Relaxed structures: ZnTe/MgS on ZnSe0.55Te0.45(110)

Each layer is strained to the substrate's lattice, and an alloy is one quasirandom cell.

Bulk ZnTe, strained in its (110) plane (ZnTe), relaxed in r2SCAN+rVV10:
{"group": "Imm2", "cell": {"a": 4.133, "b": 4.445, "c": 5.845}, "sites": [["Te", "2b", 0, 0.5, 0.2429], ["Zn", "2a", 0, 0, 0.0071]]}

Bulk MgS, strained in its (110) plane (MgS), relaxed in r2SCAN+rVV10:
{"group": "Imm2", "cell": {"a": 3.88, "b": 4.133, "c": 5.845}, "sites": [["Mg", "2a", 0, 0, 0.2555], ["S", "2b", 0, 0.5, 0.4945]]}

A superlattice of the two layers (8 Mg, 8 S, 8 Te and 8 Zn atoms), relaxed in r2SCAN:
32
Lattice="4.133 0 0 0 5.845 0 0 0 33.2988" pbc="T T T"
Zn 4.131 0.188 1.035
Te 2.065 4.46 1.121
Te 4.131 1.557 3.289
Zn 2.064 3.114 3.355
Zn 4.13 0.186 5.521
Te 2.064 4.486 5.568
Te 4.131 1.56 7.757
Zn 2.064 3.104 7.79
Zn 4.132 0.182 9.98
Te 2.066 4.481 10.014
Te 0 1.563 12.204
Zn 2.067 3.109 12.251
Zn 0.002 0.192 14.42
Te 2.068 4.478 14.487
Te 0.002 1.537 16.657
Zn 2.069 3.111 16.746
S 2.068 4.311 18.766
Mg 0.002 5.653 18.827
S 0.001 1.357 20.727
Mg 2.068 2.74 20.672
S 2.068 4.269 22.617
Mg 0.001 5.671 22.655
S 0.001 1.351 24.587
Mg 2.067 2.753 24.561
S 2.067 4.273 26.498
Mg 0.001 5.675 26.525
Mg 2.067 2.749 28.429
S 0 1.347 28.468
S 2.067 4.28 30.356
Mg 0 5.662 30.411
S 4.132 1.389 32.315
Mg 2.066 2.729 32.254
